Relaxed structures: Rb2OsO2F4

One point defect at a time was put into Rb2OsO2F4: F vacancy; Rb vacancy; Os vacancy. The perfect cell has 36 atoms. Its lattice was held, and the atoms relaxed.

Rb2OsO2F4 (C2/m), relaxed in PBEsol:
{"group": "C2/m", "cell": {"a": 10.076, "b": 6.107, "c": 4.805, "beta": 91.55}, "sites": [["F", "8j", 0.0852, 0.24, 0.7925], ["O", "4i", 0.1346, 0, 0.235], ["Os", "2a", 0, 0, 0], ["Rb", "4i", 0.1639, 0.5, 0.2967]]}

A neutral F vacancy in Rb2OsO2F4 (C2/m), 36-atom cell, spin-polarized, relaxed in r2SCAN:
35
Lattice="0.1169 6.1191 -4.77 -0.1169 6.1191 4.77 10.1065 0 0.0527" pbc="T T T"
Os 0.144 6.102 -4.733
O 1.464 6.11 -3.606
F 4.39 7.709 -3.45
Rb 6.833 6.038 -3.35
Rb 8.564 3.002 -1.385
Rb 8.532 9.171 -1.359
Rb 3.363 6.069 -1.31
O 3.756 3.158 -1.227
O 3.717 9.168 -1.065
F 0.911 1.449 -0.962
F 0.835 4.628 -0.965
O 8.725 6.099 -1.017
F 0.827 7.57 -1.003
F 5.969 7.674 -0.983
F 5.992 10.558 -1.046
F 0.909 10.762 -0.97
F 5.832 1.407 -0.816
Os 5.083 9.144 0.003
Os 4.901 2.944 0.078
Os 10.071 6.103 0.082
O 6.426 3.804 0.208
F 4.007 4.486 1.027
F 4.196 7.685 1.012
F 4.227 10.664 0.973
F 9.229 1.446 1.092
F 9.237 4.645 1.124
O 1.315 6.153 1.12
F 9.201 7.589 1.073
F 9.254 10.745 1.084
O 6.372 9.193 1.173
Rb 1.581 3.063 1.476
Rb 1.676 9.165 1.45
Rb 6.666 6.201 1.581
Rb 3.325 6.07 3.307
O 8.679 6.102 3.753

A neutral F vacancy in Rb2OsO2F4 (C2/m), 36-atom cell, spin-polarized, relaxed in PBEsol:
35
Lattice="0.1359 6.1073 -4.803 -0.1359 6.1073 4.803 10.076 0 0.012" pbc="T T T"
Os 0.167 6.1 -4.763
O 1.488 6.105 -3.622
F 4.393 7.722 -3.516
Rb 6.858 6.013 -3.436
Rb 8.564 3.005 -1.424
Rb 8.514 9.152 -1.355
O 3.745 3.168 -1.273
Rb 3.318 6.094 -1.322
O 8.69 6.072 -1.06
O 3.704 9.134 -1.094
F 5.984 10.527 -1.077
F 0.919 1.459 -0.952
F 0.816 7.559 -0.989
F 5.95 7.636 -0.993
F 0.913 10.746 -0.965
F 0.838 4.613 -0.945
F 5.787 1.409 -0.848
Os 4.875 2.945 0.033
Os 5.077 9.12 -0.017
Os 10.035 6.09 0.053
O 6.403 3.778 0.195
F 4.228 10.646 0.945
F 3.989 4.469 0.982
F 9.162 7.574 1.039
F 4.186 7.672 1.007
F 9.229 10.726 1.042
F 9.201 1.456 1.052
F 9.201 4.632 1.094
O 1.317 6.139 1.137
O 6.377 9.166 1.156
Rb 1.674 9.153 1.417
Rb 1.544 3.059 1.493
Rb 6.661 6.194 1.56
Rb 3.282 6.015 3.305
O 8.625 6.1 3.742

A neutral Rb vacancy in Rb2OsO2F4 (C2/m), 36-atom cell, spin-polarized, relaxed in r2SCAN:
35
Lattice="0.1169 6.1191 -4.77 -0.1169 6.1191 4.77 10.1065 0 0.0527" pbc="T T T"
Os 10.172 6.119 -4.703
O 1.432 6.119 -3.699
Rb 6.614 6.119 -3.209
Rb 8.511 3.053 -1.395
Rb 8.511 9.185 -1.395
O 3.758 3.027 -1.118
O 3.758 9.211 -1.118
F 0.831 1.471 -0.994
F 5.945 1.654 -1.041
F 5.993 4.506 -0.965
F 0.852 4.675 -1.006
O 8.725 6.119 -0.979
F 0.852 7.563 -1.006
F 5.993 7.732 -0.965
F 5.945 10.584 -1.041
F 0.831 10.767 -0.994
Os 5.071 3.094 0.002
Os 0.026 6.119 -0.009
Os 5.071 9.144 0.002
F 4.181 1.659 0.992
F 9.257 4.65 1.049
F 9.257 7.589 1.049
F 4.181 10.579 0.992
F 9.181 1.443 1.08
O 6.415 2.975 1.1
F 4.222 4.48 1.056
F 4.222 7.758 1.056
O 6.415 9.263 1.1
F 9.181 10.795 1.08
O 1.283 6.119 1.175
Rb 6.675 6.119 1.435
Rb 1.661 2.97 1.485
Rb 1.661 9.268 1.485
Rb 3.285 6.119 3.39
O 8.637 6.119 3.683

A neutral Rb vacancy in Rb2OsO2F4 (C2/m), 36-atom cell, spin-polarized, relaxed in PBEsol:
35
Lattice="0.1359 6.1073 -4.803 -0.1359 6.1073 4.803 10.076 0 0.012" pbc="T T T"
Os 10.154 6.107 -4.787
O 1.437 6.107 -3.723
Rb 6.563 6.107 -3.21
Rb 8.484 3.052 -1.443
Rb 8.484 9.163 -1.443
O 3.759 3.025 -1.158
O 3.759 9.19 -1.158
F 5.948 1.641 -1.058
F 5.948 10.574 -1.058
F 0.834 1.461 -0.993
F 6.001 4.491 -0.966
F 0.843 4.661 -0.997
O 8.696 6.107 -1.035
F 0.843 7.553 -0.997
F 6.001 7.723 -0.966
F 0.834 10.753 -0.993
Os 5.063 3.073 -0.019
Os 0.018 6.107 -0.001
Os 5.063 9.141 -0.019
F 4.154 1.633 0.95
F 4.154 10.581 0.95
F 9.136 1.433 1.021
F 4.203 4.458 1.033
F 9.218 4.641 1.012
F 9.218 7.573 1.012
F 4.203 7.757 1.033
F 9.136 10.781 1.021
O 6.392 2.952 1.107
O 6.392 9.263 1.107
O 1.288 6.107 1.178
Rb 6.639 6.107 1.407
Rb 1.675 2.935 1.503
Rb 1.675 9.279 1.503
Rb 3.267 6.107 3.382
O 8.595 6.107 3.643

A neutral Os vacancy in Rb2OsO2F4 (C2/m), 36-atom cell, spin-polarized, relaxed in r2SCAN:
{"group": "C2/m", "cell": {"a": 9.543, "b": 12.238, "c": 10.107, "beta": 91.11}, "sites": [["F", "8j", 0.097, 0.1279, 0.4096], ["F", "8j", 0.0998, 0.3652, 0.4082], ["F", "8j", 0.1147, 0.3904, 0.9145], ["F", "8j", 0.1194, 0.1519, 0.8882], ["O", "4i", 0.0584, 0, 0.9839], ["O", "4i", 0.1107, 0.5, 0.1378], ["O", "8j", 0.1263, 0.2581, 0.6241], ["Os", "2b", 0, 0.5, 0], ["Os", "4h", 0, 0.2457, 0.5], ["Rb", "4i", 0.1456, 0.5, 0.6536], ["Rb", "4i", 0.1544, 0, 0.6882], ["Rb", "8j", 0.1387, 0.241, 0.1489]]}

A neutral Os vacancy in Rb2OsO2F4 (C2/m), 36-atom cell, spin-polarized, relaxed in PBEsol (doubtful):
{"group": "C2/m", "cell": {"a": 9.61, "b": 12.215, "c": 10.076, "beta": 91.55}, "sites": [["F", "8j", 0.0948, 0.1287, 0.4082], ["F", "8j", 0.0973, 0.3656, 0.4071], ["F", "8j", 0.1127, 0.3904, 0.9128], ["F", "8j", 0.1179, 0.152, 0.8884], ["O", "4i", 0.058, 0, 0.9828], ["O", "4i", 0.1131, 0.5, 0.1375], ["O", "8j", 0.1282, 0.2583, 0.6238], ["Os", "2b", 0, 0.5, 0], ["Os", "4h", 0, 0.2462, 0.5], ["Rb", "4i", 0.1441, 0.5, 0.6537], ["Rb", "4i", 0.1526, 0, 0.6918], ["Rb", "8j", 0.1397, 0.2416, 0.1473]]}
